Relaxed surfaces of Ru3Ta2Fe2 (I4/mmm)

Miller indices refer to the conventional cell with roughly a = 3.0 Å, c = 21.7 Å. A slab's termination, or an adsorbate's site, needn't be the most stable one. Unless it was free, the lattice is the bulk crystal's, which may come from another functional.

A (001) slab (2 Fe, 3 Ru and 2 Ta atoms, net moment 6.8 μB), relaxed in r2SCAN with the first 4 atoms held:
7
Lattice="3.103 0 0 0 3.103 0 0 0 24.0244" pbc="T T F"
Fe 0 0 6.311
Fe 1.551 1.551 7.468
Ru 0 0 9.063
Ta 1.551 1.551 10.534
Ru 0 0 12.172
Ta 1.551 1.551 13.858
Ru 0 0 15.138

A (001) slab (2 Fe, 3 Ru and 2 Ta atoms, net moment 6.6 μB), relaxed in r2SCAN with the first 3 atoms held:
7
Lattice="3.103 0 0 0 3.103 0 0 0 24.0244" pbc="T T F"
Ru 0 0 6.37
Ta 1.551 1.551 7.651
Ru 0 0 9.331
Ta 1.551 1.551 10.975
Ru 0 0 12.403
Fe 1.551 1.551 14.022
Fe 0 0 15.163

A (001) slab with H added as an adsorbate (8 Fe, 1 H, 12 Ru and 8 Ta atoms, net moment 26.6 μB), relaxed in r2SCAN with the first 16 atoms held:
29
Lattice="6.2059 0 0 0 6.2059 0 0 0 24.0244" pbc="T T F"
Fe 0 0 6.311
Fe 3.103 0 6.311
Fe 0 3.103 6.311
Fe 3.103 3.103 6.311
Fe 1.551 1.551 7.468
Fe 4.654 1.551 7.468
Fe 1.551 4.654 7.468
Fe 4.654 4.654 7.468
Ru 0 0 9.063
Ru 3.103 0 9.063
Ru 0 3.103 9.063
Ru 3.103 3.103 9.063
Ta 1.551 1.551 10.534
Ta 4.654 1.551 10.534
Ta 1.551 4.654 10.534
Ta 4.654 4.654 10.534
Ru 0 0 12.14
Ru 3.103 0 12.172
Ru 0 3.103 12.172
Ru 3.103 3.103 12.176
Ta 1.544 1.544 13.859
Ta 4.662 1.544 13.859
Ta 1.544 4.662 13.859
Ta 4.662 4.662 13.859
Ru 3.103 0 15.143
Ru 0 3.103 15.143
Ru 3.103 3.103 15.13
Ru 0 0 15.161
H 0 0 16.8

A (001) slab with H added as an adsorbate (8 Fe, 1 H, 12 Ru and 8 Ta atoms, net moment 26.9 μB), relaxed in r2SCAN with the first 12 atoms held:
29
Lattice="6.2059 0 0 0 6.2059 0 0 0 24.0244" pbc="T T F"
Ru 0 0 6.37
Ru 3.103 0 6.37
Ru 0 3.103 6.37
Ru 3.103 3.103 6.37
Ta 1.551 1.551 7.651
Ta 4.654 1.551 7.651
Ta 1.551 4.654 7.651
Ta 4.654 4.654 7.651
Ru 0 0 9.331
Ru 3.103 0 9.331
Ru 0 3.103 9.331
Ru 3.103 3.103 9.331
Ta 1.551 1.551 10.985
Ta 4.654 1.554 10.978
Ta 1.551 4.649 10.982
Ta 4.654 4.656 10.969
Ru 0.001 0.002 12.404
Ru 3.102 0.002 12.404
Ru 3.107 3.096 12.423
Ru 6.202 3.096 12.423
Fe 4.654 1.514 14.032
Fe 1.551 4.638 13.992
Fe 4.654 4.753 13.993
Fe 1.551 1.509 14.094
Fe 3.174 3.173 15.135
Fe 6.135 3.173 15.135
Fe 0.048 6.162 15.216
Fe 3.055 6.162 15.216
H 1.551 0.824 15.783

A (001) slab with H added as an adsorbate (8 Fe, 1 H, 12 Ru and 8 Ta atoms, net moment 26.8 μB), relaxed in r2SCAN with the first 12 atoms held:
29
Lattice="6.2059 0 0 0 6.2059 0 0 0 24.0244" pbc="T T F"
Ru 0 0 6.37
Ru 3.103 0 6.37
Ru 0 3.103 6.37
Ru 3.103 3.103 6.37
Ta 1.551 1.551 7.651
Ta 4.654 1.551 7.651
Ta 1.551 4.654 7.651
Ta 4.654 4.654 7.651
Ru 0 0 9.331
Ru 3.103 0 9.331
Ru 0 3.103 9.331
Ru 3.103 3.103 9.331
Ta 1.55 1.55 10.993
Ta 4.652 1.553 10.981
Ta 1.553 4.652 10.981
Ta 4.656 4.656 10.963
Ru 3.102 3.102 12.419
Ru 6.197 3.109 12.411
Ru 3.109 6.197 12.411
Ru 6.204 6.204 12.404
Fe 4.644 1.538 14.015
Fe 1.538 4.644 14.015
Fe 4.7 4.7 14.016
Fe 1.524 1.524 14.073
Fe 3.158 3.158 15.133
Fe 0.004 0.004 15.209
Fe 6.204 3.074 15.17
Fe 3.074 6.204 15.17
H 1.227 1.227 15.772
